Relaxed structures from a DFT study of the reaction SiH4(g) → SiH3* + H* (dissociative adsorption) at the two atoms of one dimer (bare Si and bare Si) on clean Ge(001)-2×1, with its top layer of Si

They can include metastable forms and reference structures, such as a clean host or a free molecule. Learned potentials proposed many of the starting structures, and made any amorphous part.

A slab (Ge96H36Si17), relaxed in r2SCAN+rVV10 with the first 64 atoms held:
149
Lattice="16.001 0 0 0 16.001 0 0 0 27.5" pbc="T T F"
H 2 0.829 6
H 6 0.829 6
H 10.001 0.829 6
H 14.001 0.829 6
H 2 3.171 6
H 6 3.171 6
H 10.001 3.171 6
H 14.001 3.171 6
H 2 4.829 6
H 6 4.829 6
H 10.001 4.829 6
H 14.001 4.829 6
H 2 7.171 6
H 6 7.171 6
H 10.001 7.171 6
H 14.001 7.171 6
H 2 8.83 6
H 6 8.83 6
H 10.001 8.83 6
H 14.001 8.83 6
H 2 11.172 6
H 6 11.172 6
H 10.001 11.172 6
H 14.001 11.172 6
H 2 12.83 6
H 6 12.83 6
H 10.001 12.83 6
H 14.001 12.83 6
H 2 15.172 6
H 6 15.172 6
H 10.001 15.172 6
H 14.001 15.172 6
Ge 2 2 7
Ge 6 2 7
Ge 10.001 2 7
Ge 14.001 2 7
Ge 2 6 7
Ge 6 6 7
Ge 10.001 6 7
Ge 14.001 6 7
Ge 2 10.001 7
Ge 6 10.001 7
Ge 10.001 10.001 7
Ge 14.001 10.001 7
Ge 2 14.001 7
Ge 6 14.001 7
Ge 10.001 14.001 7
Ge 14.001 14.001 7
Ge 0 2 8.414
Ge 4 2 8.414
Ge 8.001 2 8.414
Ge 12.001 2 8.414
Ge 0 6 8.414
Ge 4 6 8.414
Ge 8.001 6 8.414
Ge 12.001 6 8.414
Ge 0 10.001 8.414
Ge 4 10.001 8.414
Ge 8.001 10.001 8.414
Ge 12.001 10.001 8.414
Ge 0 14.001 8.414
Ge 4 14.001 8.414
Ge 8.001 14.001 8.414
Ge 12.001 14.001 8.414
Ge 4.014 -0.001 9.827
Ge 12.017 0.001 9.825
Ge 15.924 -0.001 9.822
Ge 4.077 4 9.821
Ge 7.987 4 9.826
Ge 12.073 4 9.822
Ge 15.985 4.001 9.827
Ge 4.014 8.001 9.827
Ge 7.929 8.003 9.824
Ge 12.016 7.999 9.825
Ge 15.924 8.001 9.822
Ge 4.076 12.001 9.817
Ge 7.989 12.001 9.824
Ge 12.08 12.001 9.816
Ge 15.985 12.001 9.826
Ge 7.929 15.999 9.824
Ge 1.957 0 11.123
Ge 9.966 0.001 11.124
Ge 2.042 4.002 11.121
Ge 10.039 4.001 11.126
Ge 1.957 8.002 11.123
Ge 9.965 7.999 11.125
Ge 2.042 12.003 11.115
Ge 10.048 12 11.112
Ge 6.033 12.001 11.346
Ge 5.966 -0.001 11.355
Ge 6.036 4.001 11.355
Ge 14.032 4.001 11.356
Ge 5.967 8.002 11.355
Ge 13.964 8.003 11.356
Ge 14.033 12.001 11.354
Ge 13.965 15.999 11.356
Ge 1.999 2.001 12.494
Ge 9.999 2.001 12.499
Ge 2 6.002 12.497
Ge 9.999 5.999 12.502
Ge 1.997 10.007 12.493
Ge 10.01 10.003 12.483
Ge 1.998 13.997 12.495
Ge 10.01 13.999 12.483
Ge 6 1.999 12.834
Ge 13.995 1.999 12.834
Ge 6.002 6.002 12.834
Ge 13.995 6.001 12.834
Ge 6 10.006 12.828
Ge 13.983 10.003 12.835
Ge 5.999 13.995 12.827
Ge 13.984 13.998 12.834
Ge 0.125 1.896 14.136
Ge 8.126 1.891 14.143
Ge 3.871 2.105 14.138
Ge 11.867 2.099 14.142
Ge 3.873 5.896 14.14
Ge 11.868 5.901 14.145
Ge 0.124 6.104 14.138
Ge 8.126 6.112 14.146
Ge 0.117 9.897 14.133
Ge 8.151 9.912 14.09
Ge 3.871 10.11 14.137
Ge 3.872 13.89 14.139
Ge 0.117 14.101 14.133
Ge 8.151 14.087 14.088
Ge 11.859 10.13 14.15
Ge 11.86 13.87 14.15
Si 2.962 8.002 14.849
Si 10.957 8.017 14.836
Si 2.962 15.998 14.849
Si 10.959 15.984 14.835
Si 1.038 4 14.851
Si 9.036 4.001 14.855
Si 1.023 11.998 14.851
Si 8.993 12.001 14.988
Si 8.736 15.972 15.544
Si 3.261 4 15.575
Si 11.257 4 15.57
Si 0.738 8.003 15.565
Si 8.737 8.028 15.551
Si 3.25 12 15.58
Si 0.738 15.996 15.562
Si 11.308 12.001 15.674
H 6.268 10.744 16.625
H 6.246 13.217 16.571
H 8.336 12.001 16.7
Si 6.844 11.998 17.145
H 6.918 12.031 18.622

A slab (Ge96H36Si17), relaxed in r2SCAN+rVV10 with the first 64 atoms held:
149
Lattice="16.001 0 0 0 16.001 0 0 0 27.5" pbc="T T F"
H 2 0.829 6
H 6 0.829 6
H 10.001 0.829 6
H 14.001 0.829 6
H 2 3.171 6
H 6 3.171 6
H 10.001 3.171 6
H 14.001 3.171 6
H 2 4.829 6
H 6 4.829 6
H 10.001 4.829 6
H 14.001 4.829 6
H 2 7.171 6
H 6 7.171 6
H 10.001 7.171 6
H 14.001 7.171 6
H 2 8.83 6
H 6 8.83 6
H 10.001 8.83 6
H 14.001 8.83 6
H 2 11.172 6
H 6 11.172 6
H 10.001 11.172 6
H 14.001 11.172 6
H 2 12.83 6
H 6 12.83 6
H 10.001 12.83 6
H 14.001 12.83 6
H 2 15.172 6
H 6 15.172 6
H 10.001 15.172 6
H 14.001 15.172 6
Ge 2 2 7
Ge 6 2 7
Ge 10.001 2 7
Ge 14.001 2 7
Ge 2 6 7
Ge 6 6 7
Ge 10.001 6 7
Ge 14.001 6 7
Ge 2 10.001 7
Ge 6 10.001 7
Ge 10.001 10.001 7
Ge 14.001 10.001 7
Ge 2 14.001 7
Ge 6 14.001 7
Ge 10.001 14.001 7
Ge 14.001 14.001 7
Ge 0 2 8.414
Ge 4 2 8.414
Ge 8.001 2 8.414
Ge 12.001 2 8.414
Ge 0 6 8.414
Ge 4 6 8.414
Ge 8.001 6 8.414
Ge 12.001 6 8.414
Ge 0 10.001 8.414
Ge 4 10.001 8.414
Ge 8.001 10.001 8.414
Ge 12.001 10.001 8.414
Ge 0 14.001 8.414
Ge 4 14.001 8.414
Ge 8.001 14.001 8.414
Ge 12.001 14.001 8.414
Ge 4.016 0 9.827
Ge 7.928 0 9.822
Ge 12.015 0 9.826
Ge 15.925 0 9.821
Ge 4.077 4.001 9.822
Ge 7.984 3.999 9.825
Ge 12.072 4.002 9.824
Ge 15.987 4.001 9.827
Ge 4.016 8 9.826
Ge 7.922 8.001 9.815
Ge 12.013 8 9.824
Ge 15.926 8.001 9.817
Ge 4.077 12 9.823
Ge 7.985 12.002 9.825
Ge 12.073 11.999 9.824
Ge 15.988 12 9.828
Ge 1.959 -0.001 11.12
Ge 9.963 -0.001 11.125
Ge 2.043 4.001 11.124
Ge 10.035 4 11.124
Ge 1.958 7.999 11.116
Ge 9.954 8 11.111
Ge 2.043 11.999 11.125
Ge 10.036 12.002 11.124
Ge 13.969 8 11.346
Ge 5.969 0 11.355
Ge 13.967 0 11.355
Ge 6.036 4.003 11.356
Ge 14.035 4.001 11.355
Ge 5.968 8 11.353
Ge 6.037 11.998 11.356
Ge 14.035 12 11.355
Ge 2.002 1.999 12.494
Ge 10.003 1.999 12.497
Ge 2.002 6.005 12.497
Ge 9.99 6.003 12.482
Ge 2.003 9.994 12.495
Ge 9.991 9.998 12.48
Ge 2.002 14.001 12.497
Ge 10.003 14.002 12.5
Ge 6.005 2.001 12.833
Ge 14.001 2 12.834
Ge 6.019 6.003 12.833
Ge 14.003 6.006 12.827
Ge 6.019 9.998 12.834
Ge 14.003 9.995 12.828
Ge 6.006 14 12.832
Ge 14.001 14 12.833
Ge 0.129 1.895 14.137
Ge 8.134 1.904 14.139
Ge 3.876 2.103 14.136
Ge 11.876 2.109 14.141
Ge 3.885 5.899 14.133
Ge 11.85 5.915 14.086
Ge 0.128 6.108 14.14
Ge 0.13 9.894 14.139
Ge 8.144 9.87 14.15
Ge 3.885 10.103 14.133
Ge 11.851 10.086 14.086
Ge 3.877 13.898 14.139
Ge 11.878 13.892 14.143
Ge 0.128 14.105 14.138
Ge 8.133 14.098 14.141
Ge 8.142 6.132 14.151
Si 1.041 4.001 14.848
Si 9.043 4.018 14.836
Si 1.041 12 14.85
Si 9.043 11.984 14.837
Si 2.962 0 14.854
Si 10.967 0 14.858
Si 2.981 8.002 14.857
Si 11.011 8.001 14.993
Si 11.265 4.029 15.539
Si 11.265 11.972 15.539
Si 0.739 0 15.572
Si 8.745 0.001 15.558
Si 3.264 4.004 15.563
Si 0.751 8.001 15.578
Si 3.265 11.998 15.565
Si 8.693 8.001 15.676
H 13.769 6.783 16.54
H 13.749 9.258 16.583
H 11.683 8.002 16.696
Si 13.183 8.006 17.118
H 13.132 7.979 18.596

A slab (Ge96H36Si17), relaxed in r2SCAN+rVV10 with the first 64 atoms held:
149
Lattice="16.001 0 0 0 16.001 0 0 0 27.5" pbc="T T F"
H 2 0.829 6
H 6 0.829 6
H 10.001 0.829 6
H 14.001 0.829 6
H 2 3.171 6
H 6 3.171 6
H 10.001 3.171 6
H 14.001 3.171 6
H 2 4.829 6
H 6 4.829 6
H 10.001 4.829 6
H 14.001 4.829 6
H 2 7.171 6
H 6 7.171 6
H 10.001 7.171 6
H 14.001 7.171 6
H 2 8.83 6
H 6 8.83 6
H 10.001 8.83 6
H 14.001 8.83 6
H 2 11.172 6
H 6 11.172 6
H 10.001 11.172 6
H 14.001 11.172 6
H 2 12.83 6
H 6 12.83 6
H 10.001 12.83 6
H 14.001 12.83 6
H 2 15.172 6
H 6 15.172 6
H 10.001 15.172 6
H 14.001 15.172 6
Ge 2 2 7
Ge 6 2 7
Ge 10.001 2 7
Ge 14.001 2 7
Ge 2 6 7
Ge 6 6 7
Ge 10.001 6 7
Ge 14.001 6 7
Ge 2 10.001 7
Ge 6 10.001 7
Ge 10.001 10.001 7
Ge 14.001 10.001 7
Ge 2 14.001 7
Ge 6 14.001 7
Ge 10.001 14.001 7
Ge 14.001 14.001 7
Ge 0 2 8.414
Ge 4 2 8.414
Ge 8.001 2 8.414
Ge 12.001 2 8.414
Ge 0 6 8.414
Ge 4 6 8.414
Ge 8.001 6 8.414
Ge 12.001 6 8.414
Ge 0 10.001 8.414
Ge 4 10.001 8.414
Ge 8.001 10.001 8.414
Ge 12.001 10.001 8.414
Ge 0 14.001 8.414
Ge 4 14.001 8.414
Ge 8.001 14.001 8.414
Ge 12.001 14.001 8.414
Ge 4.017 0 9.826
Ge 7.928 0 9.821
Ge 12.013 0 9.826
Ge 15.924 0 9.82
Ge 4.079 4.001 9.821
Ge 7.987 4 9.826
Ge 12.072 4.002 9.824
Ge 15.986 4.001 9.827
Ge 4.017 8 9.825
Ge 7.925 8.001 9.818
Ge 12.011 8 9.825
Ge 15.924 8.001 9.819
Ge 4.079 12.001 9.821
Ge 7.988 12.001 9.827
Ge 12.072 11.999 9.824
Ge 15.986 12.001 9.827
Ge 1.958 -0.001 11.118
Ge 2.044 4 11.117
Ge 10.038 3.998 11.128
Ge 1.959 8 11.115
Ge 9.956 7.998 11.12
Ge 2.043 12.001 11.118
Ge 10.039 11.999 11.13
Ge 9.961 15.999 11.125
Ge 13.966 8 11.349
Ge 5.969 0.001 11.354
Ge 13.965 0 11.354
Ge 6.038 4.003 11.356
Ge 14.033 4.002 11.355
Ge 5.969 8.001 11.352
Ge 6.037 11.999 11.355
Ge 14.033 12 11.355
Ge 2.003 2 12.49
Ge 10.002 1.996 12.499
Ge 2.006 6.001 12.49
Ge 10 5.998 12.493
Ge 2.005 9.999 12.488
Ge 9.999 9.996 12.495
Ge 2.003 14.001 12.492
Ge 10.002 14.002 12.502
Ge 6.009 2.001 12.832
Ge 14 2.001 12.832
Ge 6.018 6.004 12.832
Ge 14 6.004 12.83
Ge 6.016 9.999 12.833
Ge 14.001 9.997 12.831
Ge 6.007 14.002 12.831
Ge 13.999 14.001 12.833
Ge 0.13 1.897 14.132
Ge 8.134 1.902 14.143
Ge 3.878 2.103 14.131
Ge 11.876 2.108 14.142
Ge 3.883 5.902 14.131
Ge 11.857 5.911 14.111
Ge 0.13 6.106 14.13
Ge 8.139 6.129 14.149
Ge 0.131 9.896 14.13
Ge 8.138 9.88 14.147
Ge 3.881 10.102 14.13
Ge 11.859 10.097 14.111
Ge 3.878 13.899 14.133
Ge 11.876 13.897 14.145
Ge 0.128 14.105 14.134
Ge 8.131 14.105 14.145
Si 2.964 0.001 14.85
Si 1.044 4.002 14.844
Si 9.04 4.017 14.841
Si 1.043 12 14.845
Si 9.038 11.992 14.839
Si 10.964 0.002 14.859
Si 2.965 8.001 14.851
Si 11.01 8.004 14.992
Si 0.74 0.001 15.563
Si 8.742 0.003 15.575
Si 3.267 4.003 15.558
Si 11.261 4.017 15.555
Si 0.737 8 15.566
Si 8.692 8.007 15.649
Si 3.266 11.999 15.559
Si 11.258 11.987 15.554
H 11.871 8.034 16.562
H 10.654 6.476 17.999
Si 11.426 7.73 18.017
H 10.668 8.907 18.475
H 12.729 7.583 18.703
